Relaxed structures from a DFT study of interstitial H at the coincidence interface of B20 CoSi(001) with O-terminated α-quartz SiO2(0001)

They can include metastable forms and reference structures, such as a clean host or a free molecule. Learned potentials proposed many of the starting structures, and made any amorphous part.

A periodic cell (Co81HO84Si116, net moment 23.2 μB), relaxed in r2SCAN with the first 53 atoms held:
282
Lattice="8.7644 0 0 -4.3822 17.5288 0 0.4487 0.4788 22.386" pbc="T T T"
Si 4.961 2.106 0.055
Si 5.24 7.024 0.192
Co 1.742 8.999 0.379
Si 0.798 11.449 0.407
Si 0.875 2.585 0.453
Si -3.545 15.672 0.505
Si 0.904 15.664 0.513
Co 1.72 0.313 0.612
Co 6.08 4.742 0.554
Co 1.71 4.808 0.555
Si 0.775 6.864 0.585
Co 6.117 9.206 0.722
Co 1.696 13.531 0.729
Co 6.09 0.322 0.773
Co -2.66 13.545 0.801
Si -0.496 4.602 1.247
Si 8.269 0.207 1.279
Si -0.508 8.976 1.32
Si 3.877 13.313 1.329
Si 3.868 0.141 1.441
Co 3.057 2.437 1.383
Si 3.843 4.599 1.356
Co -1.408 6.84 1.446
Co 3.075 6.915 1.446
Si 3.875 9.056 1.356
Co -1.292 11.284 1.366
Si -0.504 13.457 1.439
Co 7.423 2.461 1.516
Co 2.893 11.208 1.535
Co -1.381 15.606 1.588
Co 3.031 15.618 1.562
Si 5.923 9.866 20.24
Si 1.779 1.91 20.289
Si 1.935 6.838 20.293
Si 1.665 12.05 20.29
Si -2.712 14.77 20.303
Si 1.408 17.558 20.334
Si 5.902 5.007 20.362
O 5.599 11.293 20.96
O 2.257 5.487 21.055
O 2.32 0.68 21.152
O 5.605 1.396 21.216
O 0.958 2.953 21.24
O -2.026 13.551 21.185
O 5.63 6.295 21.336
O 5.339 15.816 21.296
O 1.158 16.252 21.252
O 1.503 8 21.426
O 6.083 8.739 21.401
O 1.635 10.843 21.438
O 1.351 13.187 21.415
O 6.093 3.86 21.544
Si -2.283 12.115 22.076
Co 0.815 1.567 2.7
Co 5.18 1.575 2.749
Si 1.7 3.8 2.693
Si 6.03 3.77 2.68
Co 0.806 5.927 2.727
Co 5.169 5.917 2.712
Si 1.686 8.174 2.704
Si 6.026 8.153 2.744
Co 0.769 10.279 2.667
Co 5.174 10.339 2.787
Si -2.736 12.515 2.776
Si 1.655 12.561 2.797
Co 5.145 14.701 2.8
Si -2.723 16.949 2.783
Si 1.69 16.937 2.812
Co 0.788 14.716 2.853
Si -1.338 5.961 3.531
Si 3.039 5.973 3.55
Si -1.369 10.35 3.534
Si 3.038 1.594 3.56
Si 7.435 1.582 3.571
Co -0.429 3.708 3.645
Co 3.93 3.714 3.619
Co -0.437 8.112 3.63
Co 3.924 8.108 3.637
Si 3.034 10.346 3.583
Si -1.362 14.736 3.646
Si 3.035 14.742 3.635
Co -0.455 12.471 3.671
Co 3.908 12.486 3.709
Co -0.433 16.88 3.715
Co 3.942 16.89 3.69
Co 6.127 4.623 4.849
Co 1.723 0.295 4.939
Co 1.733 4.636 4.883
Si 0.855 6.773 4.946
Si 5.234 6.773 4.931
Co 6.085 9.025 4.898
Co 1.714 9.053 4.888
Co -2.675 13.421 4.943
Co 6.121 0.302 4.95
Si 0.871 2.411 4.973
Si 5.229 2.41 4.958
Si 0.831 11.165 4.979
Si 5.242 11.174 4.989
Co 1.725 13.4 4.957
Si -3.55 15.565 5.025
Si 0.848 15.565 5.064
Co 7.36 2.473 5.84
Si -0.505 4.613 5.752
Si 3.86 4.59 5.751
Co -1.393 6.826 5.768
Co 2.988 6.836 5.8
Si -0.549 8.99 5.756
Si 3.852 8.966 5.776
Co -1.391 11.225 5.846
Si -0.514 13.368 5.812
Si 3.858 13.383 5.833
Si 3.844 0.215 5.853
Si 8.231 0.212 5.856
Co 3.01 2.433 5.85
Co 2.941 11.243 5.862
Co -1.409 15.644 5.854
Co 2.972 15.631 5.879
Co 5.17 5.915 7.049
Co 5.204 1.509 7.087
Co 0.753 1.555 7.114
Si 1.684 3.752 7.14
Co 0.821 5.908 7.093
Si 6.043 8.147 7.106
Co 0.813 10.243 7.085
Co 5.131 10.293 7.105
Si 6.059 3.752 7.18
Si 1.683 8.124 7.157
Si -2.739 12.538 7.194
Co 0.803 14.686 7.191
Co 5.145 14.722 7.179
Si -2.728 16.948 7.248
Si 1.67 16.947 7.35
Si 1.644 12.492 7.378
Si -1.402 14.657 7.836
Si 3.029 5.962 7.937
Si 7.448 6.015 7.916
Co -0.463 8.114 7.945
Si 3.155 1.603 8.048
Co 3.932 3.735 7.959
Co -0.439 3.752 7.969
Si 2.991 10.3 7.959
Si -1.267 10.406 8.022
Co 3.906 12.473 8
Co -0.546 12.574 8.041
Si 2.964 14.689 7.952
Si 7.382 1.566 8.062
Co 3.889 8.083 8.051
Co 3.894 16.938 8.143
Co -0.49 16.83 8.251
Co 6.158 4.759 9.188
Co 6.12 9.063 9.174
Co 1.733 0.461 9.275
Co 1.712 4.649 9.286
Si 5.296 6.832 9.338
Si 0.821 6.832 9.44
Co 1.733 8.949 9.371
Co -2.74 13.395 9.356
Co 0.65 11.136 9.517
Si 5.22 11.126 9.455
Co 1.734 15.975 9.477
Co 5.533 0.85 9.629
Si 0.728 2.463 9.568
Co 1.932 13.376 9.58
Si -2.618 15.756 9.622
Co -0.273 14.535 9.781
Co 4.05 15.043 9.846
Si 4.032 4.753 9.925
Co 7.2 2.773 9.989
Si -0.529 9.105 10.025
Co 2.948 11.084 10.008
Co -1.336 6.984 10.125
Co 3.08 2.517 10.211
Si -0.47 4.777 10.177
Co 2.965 6.718 10.228
Si 4.005 9.054 10.159
Si 3.233 17.532 10.251
Si -1.056 12.365 10.406
Si -0.794 17.636 10.504
Si 4.063 12.916 10.611
H 6.825 3.369 11.338
Si 1.65 14.74 11.322
Si 1.905 5.147 11.432
Si 5.709 2.027 11.475
Si 1.617 10.047 11.456
O 4.028 8.075 11.58
O 3.852 17.635 11.788
O 0.219 4.986 11.905
O 4.311 2.804 11.994
O 7.091 6.784 12.002
O -1.319 12.082 12.015
O 0.168 14.843 12.082
O -1.072 17.084 12.055
O 4.321 12.797 12.24
O 0.164 9.962 12.275
O 2.608 14.754 12.645
O 2.548 4.547 12.803
O 2.511 9.727 12.81
O 6.422 1.639 12.904
Si -0.71 5.986 12.95
Si 3.615 8.592 13.09
Si -0.579 11.143 13.109
Si -0.453 15.984 13.077
Si 7.858 0.899 13.158
Si 3.643 3.486 13.335
Si 3.66 13.752 13.357
O 0.285 1.907 13.613
O 0.421 6.848 13.713
O 4.867 9.241 13.834
O 0.477 12.051 13.922
O 7.331 4.973 13.983
O 2.99 7.393 13.974
O 4.776 14.675 14.021
O 0.649 16.734 13.97
O 2.873 2.337 14.148
O -1.561 10.387 14.111
O -1.472 15.226 14.058
O 4.766 4.252 14.163
O 3.189 17.415 14.378
O 2.947 12.837 14.469
Si 1.414 2.013 14.786
Si 1.616 7.051 14.776
Si 6.029 9.616 14.876
Si -2.679 14.626 14.939
Si 6.137 4.537 14.974
Si 1.59 12.233 15.08
Si 1.785 17.021 15.08
O 1.502 0.58 15.5
O -2.413 13.114 15.468
O 1.835 5.704 15.619
O 6.564 8.252 15.563
O 6.556 3.179 15.727
O 1.954 10.809 15.73
O 1.22 8.268 15.755
O 1.083 3.18 15.851
O 2.089 15.661 15.88
O 5.662 0.693 16.045
O 5.84 5.73 16.016
O 5.496 10.635 16.012
O 1.026 13.254 16.205
O -2.953 15.543 16.225
Si 5.863 12.086 16.63
Si 1.431 4.537 16.662
Si 6.104 7.175 16.681
Si 1.479 9.579 16.65
Si -3.008 17.071 16.726
Si 6.008 2.09 16.798
Si 1.459 14.632 16.946
O 4.72 7.678 17.343
O 4.508 12.607 17.334
O 0.099 9.991 17.379
O 4.692 2.685 17.513
O 0.095 4.941 17.478
O 4.354 17.254 17.508
O 2.697 4.377 17.647
O 0.148 15.311 17.577
O -1.705 17.282 17.65
O 2.636 9.289 17.729
O -1.697 11.929 17.709
O 7.273 7.043 17.789
O 7.185 1.856 17.87
O 2.594 14.319 18.054
Si 3.821 8.46 18.429
Si -0.632 10.955 18.442
Si 3.787 3.569 18.524
Si -0.674 16.369 18.488
Si 8.166 0.792 18.592
Si -0.528 5.981 18.551
Si 3.78 13.351 18.566
O 0.698 1.55 19.137
O 0.35 17.44 19.127
O 4.742 9.526 19.221
O 0.468 11.854 19.225
O 4.757 4.624 19.311
O 0.669 6.774 19.266
O 4.909 14.182 19.34
O 3.208 7.407 19.468
O -1.422 10.006 19.487
O 3.069 12.247 19.532
O -1.507 15.453 19.512
O 3.047 2.632 19.577
O 7.316 5.178 19.618
O 2.916 17.566 19.73

A periodic cell (Co81HO84Si116, net moment 22.8 μB), relaxed in r2SCAN with the first 53 atoms held:
282
Lattice="8.7644 0 0 -4.3822 17.5288 0 0.4487 0.4788 22.386" pbc="T T T"
Si 4.961 2.106 0.055
Si 5.24 7.024 0.192
Co 1.742 8.999 0.379
Si 0.798 11.449 0.407
Si 0.875 2.585 0.453
Si -3.545 15.672 0.505
Si 0.904 15.664 0.513
Co 1.72 0.313 0.612
Co 6.08 4.742 0.554
Co 1.71 4.808 0.555
Si 0.775 6.864 0.585
Co 6.117 9.206 0.722
Co 1.696 13.531 0.729
Co 6.09 0.322 0.773
Co -2.66 13.545 0.801
Si -0.496 4.602 1.247
Si 8.269 0.207 1.279
Si -0.508 8.976 1.32
Si 3.877 13.313 1.329
Si 3.868 0.141 1.441
Co 3.057 2.437 1.383
Si 3.843 4.599 1.356
Co -1.408 6.84 1.446
Co 3.075 6.915 1.446
Si 3.875 9.056 1.356
Co -1.292 11.284 1.366
Si -0.504 13.457 1.439
Co 7.423 2.461 1.516
Co 2.893 11.208 1.535
Co -1.381 15.606 1.588
Co 3.031 15.618 1.562
Si 5.923 9.866 20.24
Si 1.779 1.91 20.289
Si 1.935 6.838 20.293
Si 1.665 12.05 20.29
Si -2.712 14.77 20.303
Si 1.408 17.558 20.334
Si 5.902 5.007 20.362
O 5.599 11.293 20.96
O 2.257 5.487 21.055
O 2.32 0.68 21.152
O 5.605 1.396 21.216
O 0.958 2.953 21.24
O -2.026 13.551 21.185
O 5.63 6.295 21.336
O 5.339 15.816 21.296
O 1.158 16.252 21.252
O 1.503 8 21.426
O 6.083 8.739 21.401
O 1.635 10.843 21.438
O 1.351 13.187 21.415
O 6.093 3.86 21.544
Si -2.283 12.115 22.076
Co 0.81 1.561 2.7
Si 1.7 3.798 2.691
Si 6.029 3.768 2.682
Co 0.805 5.926 2.728
Co 5.169 5.913 2.714
Si 6.025 8.147 2.743
Si 1.686 8.172 2.705
Co 0.77 10.275 2.667
Co 5.179 1.57 2.756
Co 5.174 10.332 2.791
Si -2.739 12.512 2.774
Si 1.655 12.558 2.796
Co 5.143 14.702 2.8
Si -2.725 16.945 2.785
Si 1.682 16.93 2.808
Co 0.787 14.71 2.854
Si -1.341 5.957 3.533
Si 3.04 5.968 3.55
Si -1.369 10.345 3.534
Si 3.033 1.588 3.562
Si 7.429 1.585 3.572
Co -0.426 3.71 3.64
Co 3.93 3.711 3.62
Co -0.439 8.106 3.631
Co 3.927 8.101 3.643
Si 3.033 10.341 3.584
Si -1.364 14.731 3.644
Si 3.03 14.734 3.633
Co -0.452 12.465 3.671
Co 3.904 12.48 3.709
Co -0.436 16.877 3.714
Co 3.927 16.882 3.702
Co 1.714 0.282 4.935
Co 6.118 0.283 4.947
Co 1.733 4.635 4.881
Co 6.121 4.623 4.855
Si 0.856 6.77 4.945
Si 5.234 6.761 4.943
Co 1.716 9.045 4.888
Co 6.088 9.014 4.898
Co -2.676 13.412 4.938
Si 0.865 2.403 4.968
Si 5.221 2.404 4.967
Si 0.831 11.155 4.981
Si 5.239 11.165 4.989
Co 1.724 13.398 4.964
Si -3.551 15.557 5.021
Si 0.84 15.557 5.066
Co 3.006 2.432 5.841
Co 7.346 2.466 5.809
Si -0.513 4.609 5.75
Si 3.864 4.583 5.757
Co -1.391 6.82 5.78
Co 2.99 6.824 5.805
Si -0.546 8.979 5.76
Si 3.851 8.955 5.78
Co -1.392 11.208 5.838
Si -0.514 13.356 5.807
Si 3.856 13.371 5.834
Si 3.829 0.206 5.858
Si 8.234 0.212 5.856
Co 2.939 11.235 5.866
Co -1.411 15.631 5.85
Co 2.957 15.639 5.884
Co 5.179 1.498 7.098
Co 0.765 1.554 7.11
Si 1.683 3.756 7.127
Co 0.825 5.909 7.09
Co 5.184 5.889 7.076
Si 6.045 8.131 7.113
Co 0.817 10.23 7.085
Co 5.133 10.277 7.102
Si 6.072 3.727 7.219
Si 1.69 8.117 7.163
Si -2.74 12.519 7.182
Co 0.818 14.674 7.207
Co 5.143 14.71 7.165
Si -2.756 16.928 7.244
Si 1.65 12.471 7.407
Si 1.647 16.927 7.385
Si -1.406 14.627 7.811
Co -0.433 3.794 7.948
Si 3.033 5.95 7.943
Si 7.452 5.994 7.942
Si 3.106 1.606 8.039
Si 7.363 1.562 7.959
Co 3.922 3.725 7.963
Co -0.456 8.098 7.952
Si 2.997 10.287 7.964
Si -1.265 10.39 8.017
Co 3.917 12.458 8.001
Co -0.555 12.551 8.014
Si 2.994 14.683 7.967
Co 3.895 8.065 8.057
Co 3.865 16.959 8.172
Co -0.542 16.8 8.274
Co 6.169 4.719 9.247
Co 6.127 9.049 9.175
Co 1.688 0.421 9.284
Co 1.718 4.641 9.295
Si 5.311 6.818 9.346
Co 1.743 8.934 9.38
Co -2.727 13.365 9.351
Si 0.769 2.497 9.488
Si 0.821 6.815 9.454
Co 0.669 11.13 9.514
Si 5.231 11.108 9.454
Co 1.712 15.864 9.494
Co 1.978 13.36 9.604
Co 5.739 0.647 9.711
Si -2.509 15.717 9.652
Co -0.288 14.467 9.752
Co 4.127 15.043 9.849
Co 7.242 2.676 9.864
Si 4.043 4.734 9.928
Si -0.521 9.111 10.025
Co 2.968 11.074 10.018
Co -1.325 6.99 10.145
Si 8.212 0.535 10.213
Co 3.05 2.51 10.236
Si -0.495 4.747 10.201
Co 2.975 6.702 10.237
Si 4.015 9.039 10.161
Si -1.057 12.319 10.399
Si -0.788 17.704 10.475
Si 4.095 12.901 10.622
H 1.652 16.883 10.752
Si 5.795 2.167 11.415
Si 1.909 5.138 11.442
Si 1.626 14.669 11.358
Si 1.652 10.045 11.469
O 4.04 8.058 11.581
O 3.972 17.729 11.834
O 0.225 4.965 11.919
O 4.327 2.808 11.968
O 7.121 6.795 12.022
O -1.313 12.058 12.014
O -1.041 17.094 12.009
O 0.162 14.828 12.118
O 0.199 9.965 12.284
O 4.363 12.813 12.252
O 2.627 14.757 12.643
O 2.562 4.535 12.807
O 2.542 9.717 12.825
O 6.543 1.86 12.85
Si -0.67 5.999 12.962
Si 3.659 8.592 13.094
Si -0.545 11.147 13.112
Si -0.439 16.018 13.067
Si 7.918 1.026 13.163
Si 3.69 3.5 13.324
Si 3.691 13.767 13.361
O 0.358 2.002 13.647
O 0.494 6.862 13.677
O 4.929 9.256 13.797
O 0.515 12.079 13.895
O 0.672 16.798 13.926
O 7.393 5.021 14.039
O 3.054 7.405 14.008
O 4.796 14.71 14.015
O 4.828 4.294 14.104
O -1.501 10.399 14.145
O -1.46 15.298 14.077
O 2.953 2.363 14.188
O 3.175 17.538 14.362
O 2.982 12.852 14.475
Si 1.485 2.05 14.818
Si 1.657 7.073 14.774
Si 6.059 9.636 14.873
Si -2.665 14.666 14.943
Si 6.163 4.569 14.976
Si 1.61 12.264 15.071
Si 1.788 17.086 15.057
O 1.541 0.599 15.5
O -2.396 13.151 15.467
O 1.852 5.731 15.631
O 6.572 8.274 15.58
O 6.555 3.208 15.737
O 1.237 8.297 15.735
O 1.951 10.845 15.743
O 2.096 15.72 15.85
O 1.148 3.195 15.9
O 5.639 0.732 16.041
O 5.827 5.752 16.018
O 5.497 10.668 15.984
O 1.037 13.307 16.17
O -2.959 15.569 16.234
Si 1.48 9.601 16.646
Si 5.871 12.111 16.618
Si 1.444 4.576 16.684
Si 6.096 7.194 16.688
Si -3.008 17.099 16.73
Si 5.992 2.122 16.802
Si 1.473 14.681 16.916
O 4.707 7.699 17.336
O 4.514 12.626 17.324
O 0.094 9.996 17.372
O 4.668 2.72 17.499
O 0.086 4.97 17.465
O 4.34 17.297 17.482
O 0.157 15.348 17.556
O 2.689 4.44 17.696
O 2.628 9.308 17.733
O -1.694 11.938 17.701
O -1.72 17.298 17.677
O 7.254 7.056 17.807
O 7.157 1.879 17.887
O 2.608 14.353 18.021
Si 3.811 8.472 18.43
Si -0.636 10.959 18.437
Si 3.776 3.59 18.533
Si -0.678 16.377 18.49
Si 8.153 0.813 18.588
Si -0.537 5.993 18.554
Si 3.777 13.371 18.551
O 0.689 1.559 19.141
O 0.343 17.447 19.134
O 4.735 9.532 19.228
O 0.465 11.851 19.227
O 4.755 4.631 19.319
O 0.663 6.778 19.272
O 4.905 14.191 19.339
O 3.202 7.412 19.463
O -1.428 10.008 19.478
O 3.056 12.269 19.514
O -1.5 15.44 19.505
O 3.044 2.632 19.573
O 7.316 5.175 19.617
O 2.912 17.567 19.721

A periodic cell (Co81HO84Si116, net moment 20.5 μB), relaxed in r2SCAN with the first 53 atoms held:
282
Lattice="8.7644 0 0 -4.3822 17.5288 0 0.4487 0.4788 22.386" pbc="T T T"
Si 4.961 2.106 0.055
Si 5.24 7.024 0.192
Co 1.742 8.999 0.379
Si 0.798 11.449 0.407
Si 0.875 2.585 0.453
Si -3.545 15.672 0.505
Si 0.904 15.664 0.513
Co 1.72 0.313 0.612
Co 6.08 4.742 0.554
Co 1.71 4.808 0.555
Si 0.775 6.864 0.585
Co 6.117 9.206 0.722
Co 1.696 13.531 0.729
Co 6.09 0.322 0.773
Co -2.66 13.545 0.801
Si -0.496 4.602 1.247
Si 8.269 0.207 1.279
Si -0.508 8.976 1.32
Si 3.877 13.313 1.329
Si 3.868 0.141 1.441
Co 3.057 2.437 1.383
Si 3.843 4.599 1.356
Co -1.408 6.84 1.446
Co 3.075 6.915 1.446
Si 3.875 9.056 1.356
Co -1.292 11.284 1.366
Si -0.504 13.457 1.439
Co 7.423 2.461 1.516
Co 2.893 11.208 1.535
Co -1.381 15.606 1.588
Co 3.031 15.618 1.562
Si 5.923 9.866 20.24
Si 1.779 1.91 20.289
Si 1.935 6.838 20.293
Si 1.665 12.05 20.29
Si -2.712 14.77 20.303
Si 1.408 17.558 20.334
Si 5.902 5.007 20.362
O 5.599 11.293 20.96
O 2.257 5.487 21.055
O 2.32 0.68 21.152
O 5.605 1.396 21.216
O 0.958 2.953 21.24
O -2.026 13.551 21.185
O 5.63 6.295 21.336
O 5.339 15.816 21.296
O 1.158 16.252 21.252
O 1.503 8 21.426
O 6.083 8.739 21.401
O 1.635 10.843 21.438
O 1.351 13.187 21.415
O 6.093 3.86 21.544
Si -2.283 12.115 22.076
Co 0.819 1.564 2.698
Co 5.184 1.573 2.748
Si 1.703 3.796 2.693
Si 6.034 3.769 2.681
Co 0.807 5.923 2.729
Co 5.17 5.913 2.713
Si 6.025 8.147 2.744
Si 1.685 8.171 2.705
Co 0.768 10.275 2.667
Co 5.172 10.332 2.791
Si -2.738 12.512 2.777
Si 1.653 12.557 2.795
Co 0.789 14.712 2.85
Co 5.144 14.697 2.801
Si -2.722 16.945 2.784
Si 1.691 16.933 2.807
Si -1.338 5.956 3.531
Si -1.371 10.345 3.535
Si 3.04 1.589 3.56
Si 7.443 1.579 3.569
Co -0.419 3.705 3.643
Co 3.934 3.71 3.62
Si 3.042 5.966 3.55
Co -0.439 8.106 3.631
Co 3.926 8.1 3.643
Si 3.032 10.341 3.585
Si -1.364 14.729 3.643
Si 3.033 14.736 3.634
Co -0.458 12.465 3.668
Co 3.908 12.481 3.713
Co -0.428 16.878 3.708
Co 3.94 16.881 3.691
Co 1.723 0.282 4.934
Co 6.138 0.285 4.941
Co 1.739 4.631 4.885
Co 6.129 4.621 4.852
Si 0.857 6.767 4.944
Si 5.234 6.761 4.941
Co 1.713 9.045 4.886
Co 6.083 9.015 4.899
Co -2.684 13.415 4.946
Si 0.875 2.396 4.981
Si 5.244 2.406 4.95
Si 0.826 11.157 4.978
Si 5.235 11.167 4.996
Co 1.724 13.392 4.952
Si -3.554 15.556 5.03
Si 0.852 15.559 5.054
Si -0.505 4.606 5.747
Si 3.849 0.213 5.835
Co 3.02 2.429 5.847
Co 7.375 2.455 5.814
Si 3.87 4.577 5.758
Co -1.389 6.817 5.777
Co 2.987 6.82 5.807
Si -0.552 8.978 5.758
Si 3.847 8.955 5.781
Co -1.4 11.21 5.846
Si -0.521 13.354 5.805
Si 3.848 13.379 5.844
Co -1.41 15.629 5.833
Si 8.253 0.197 5.859
Co 2.935 11.236 5.867
Co 2.976 15.626 5.885
Co 5.242 1.5 7.065
Si 1.694 3.736 7.139
Co 0.828 5.897 7.09
Co 5.183 5.889 7.069
Si 6.04 8.132 7.11
Co 0.807 10.227 7.076
Co 5.123 10.28 7.11
Co 0.784 1.516 7.151
Si 6.09 3.732 7.202
Si 1.685 8.115 7.158
Si -2.751 12.523 7.206
Co 0.797 14.678 7.163
Co 5.128 14.717 7.198
Si -2.715 16.935 7.244
Si 1.628 12.489 7.371
Si 1.697 16.922 7.352
Si -1.412 14.64 7.807
Co -0.43 3.786 7.939
Si 3.032 5.94 7.947
Si 7.45 5.988 7.934
Co -0.461 8.088 7.944
Si 7.402 1.519 7.996
Si 3.194 1.58 8.031
Co 3.943 3.719 7.971
Si 2.983 10.293 7.964
Si -1.261 10.402 8.04
Co 3.878 12.481 8.01
Co -0.556 12.553 8.018
Si 2.92 14.68 7.996
Co 3.886 8.064 8.057
Co -0.48 16.848 8.115
Co 3.915 16.89 8.217
Co 6.158 4.725 9.24
Co 6.122 9.048 9.171
Co 1.82 0.471 9.344
Co 1.697 4.623 9.291
Si 5.297 6.817 9.339
Co 1.732 8.917 9.372
Si 5.232 11.11 9.44
Co -2.73 13.39 9.358
Si 0.67 2.443 9.487
Si 0.809 6.802 9.451
Co 0.682 11.099 9.477
Co 1.658 16.017 9.516
Co 5.431 0.918 9.583
Co 1.77 13.333 9.624
Si -2.755 15.729 9.575
Co 7.153 2.687 9.848
Co -0.409 14.759 9.784
Si 4.035 4.733 9.939
Co 3.945 14.968 9.947
Si -0.53 9.086 10.022
Co 2.953 11.058 10.021
Co -1.338 6.977 10.131
Co 3.007 2.541 10.202
Si -0.507 4.728 10.2
Co 2.961 6.69 10.236
Si 4.008 9.039 10.162
Si 3.142 17.654 10.225
Si -0.881 12.518 10.377
Si -0.547 17.155 10.445
Si 4.1 12.841 10.637
H 2.24 0.957 10.752
Si 5.682 2.147 11.411
Si 1.888 5.12 11.442
Si 1.603 10.027 11.448
Si 1.61 14.782 11.356
O 4.023 8.057 11.58
O 3.777 17.72 11.758
O 0.2 4.965 11.915
O 4.237 2.784 11.982
O 7.086 6.786 12.002
O -1.225 12.161 11.959
O -0.978 16.869 12.031
O 0.129 9.965 12.232
O 4.388 12.727 12.264
O 2.901 14.857 12.387
O 0.426 14.74 12.505
O 6.472 1.878 12.835
O 2.519 4.537 12.827
O 2.459 9.672 12.814
Si -0.717 5.987 12.951
Si 7.839 1.022 13.12
Si 3.588 8.559 13.089
Si -0.605 11.156 13.066
Si -0.372 15.948 13.225
Si 3.63 3.483 13.342
Si 3.726 13.784 13.289
O 0.323 1.953 13.587
O 0.409 6.859 13.709
O 4.803 9.226 13.869
O 7.333 4.986 13.995
O 2.983 7.34 13.954
O -1.665 10.412 13.993
O 0.427 11.988 13.97
O 4.837 14.657 14.02
O 4.774 4.256 14.135
O 0.589 16.915 14.072
O 2.895 2.339 14.19
O -1.428 15.266 14.213
O 3.136 17.549 14.344
O 2.845 12.965 14.351
Si 1.419 2.025 14.792
Si 1.603 7.072 14.771
Si 6.002 9.63 14.853
Si 6.126 4.559 14.97
Si -2.672 14.637 15.007
Si 1.574 12.285 15.058
Si 1.791 17.114 15.125
O 1.483 0.584 15.494
O 6.575 8.283 15.549
O -2.392 13.129 15.523
O 1.795 5.746 15.655
O 1.251 8.347 15.694
O 6.553 3.22 15.754
O 2.018 10.897 15.752
O 1.083 3.195 15.856
O 2.112 15.715 15.855
O 5.813 5.766 15.991
O 5.505 10.649 16.006
O 5.712 0.734 16.16
O 1.019 13.316 16.178
O -3.037 15.552 16.274
Si 1.507 9.639 16.623
Si 1.409 4.553 16.673
Si 6.104 7.203 16.665
Si 5.859 12.086 16.655
Si -3.048 17.095 16.735
Si 6.017 2.161 16.856
Si 1.469 14.686 16.921
O 4.725 7.708 17.335
O 0.113 10.033 17.345
O 4.491 12.611 17.331
O 4.674 2.739 17.521
O 0.065 4.934 17.483
O 0.155 15.367 17.549
O 4.299 17.328 17.478
O 2.667 4.407 17.67
O 2.635 9.307 17.72
O -1.72 11.923 17.75
O -1.744 17.292 17.666
O 7.273 7.053 17.772
O 7.176 1.963 17.957
O 2.595 14.349 18.034
Si 3.815 8.473 18.424
Si -0.632 10.949 18.445
Si 3.764 3.602 18.54
Si -0.538 5.991 18.548
Si -0.689 16.387 18.486
Si 8.147 0.84 18.603
Si 3.77 13.371 18.557
O 0.705 1.552 19.138
O 0.331 17.453 19.14
O 4.733 9.535 19.229
O 0.462 11.847 19.235
O 4.74 4.65 19.325
O 0.665 6.772 19.267
O 4.905 14.189 19.338
O 3.199 7.414 19.456
O -1.42 9.984 19.48
O 3.058 12.267 19.523
O -1.504 15.442 19.5
O 3.045 2.643 19.587
O 7.309 5.187 19.614
O 2.91 17.574 19.723
